Relaxed surfaces of GdZn2Cu (Pnma)

Miller indices refer to the conventional cell with roughly a = 6.5 Å, b = 4.3 Å, c = 9.9 Å. A slab's termination, or an adsorbate's site, needn't be the most stable one. Unless it was free, the lattice is the bulk crystal's, which may come from another functional.

A (001) slab (4 Cu, 4 Gd and 8 Zn atoms, net moment 29 μB), relaxed in RPBE with the first 9 atoms held:
16
Lattice="4.3956 0 0 0 6.8798 0 0 0 23.8671" pbc="T T F"
Gd 1.099 2.008 6.563
Cu 3.297 4.05 7.025
Zn 3.297 6.65 7.211
Zn 1.099 5.141 7.462
Zn 3.297 2.003 8.525
Zn 1.099 0.273 9.224
Cu 1.099 2.819 9.626
Gd 3.297 4.885 9.905
Gd 3.297 1.445 11.462
Cu 1.099 6.253 11.713
Zn 1.099 3.744 12.067
Zn 3.297 5.387 12.829
Zn 1.099 1.702 13.863
Zn 3.297 3.183 14.178
Cu 3.297 0.583 14.308
Gd 1.099 5.429 14.779

A (001) slab with C added as an adsorbate (1 C, 8 Cu, 8 Gd and 16 Zn atoms, net moment 57.5 μB), relaxed in RPBE with the first 18 atoms held:
33
Lattice="4.3956 6.8798 0 -4.3956 6.8798 0 0 0 23.8671" pbc="T T F"
Gd 1.099 2.008 6.563
Gd 1.099 8.888 6.563
Cu -1.099 4.05 7.025
Cu -1.099 10.93 7.025
Zn -1.099 6.65 7.211
Zn 3.297 6.65 7.211
Zn 1.099 5.141 7.462
Zn 1.099 12.021 7.462
Zn -1.099 2.003 8.525
Zn -1.099 8.882 8.525
Zn -3.297 7.153 9.224
Zn 1.099 7.153 9.224
Cu 1.099 2.819 9.626
Cu 1.099 9.699 9.626
Gd -1.099 4.885 9.905
Gd -1.099 11.764 9.905
Gd -1.099 8.324 11.462
Gd 3.297 8.324 11.462
Cu -3.298 6.259 11.734
Cu 1.101 6.259 11.734
Zn 1.079 3.74 12.077
Zn 1.119 10.619 12.077
Zn 3.297 5.331 12.812
Zn -1.099 5.368 12.763
Zn -3.27 8.522 13.825
Zn 1.072 8.522 13.825
Zn -1.099 9.943 14.218
Zn -1.099 3.197 14.25
Cu 3.297 7.507 14.254
Cu -1.099 7.31 14.413
C -1.099 5.211 14.915
Gd -3.354 5.413 14.894
Gd 1.156 5.413 14.894
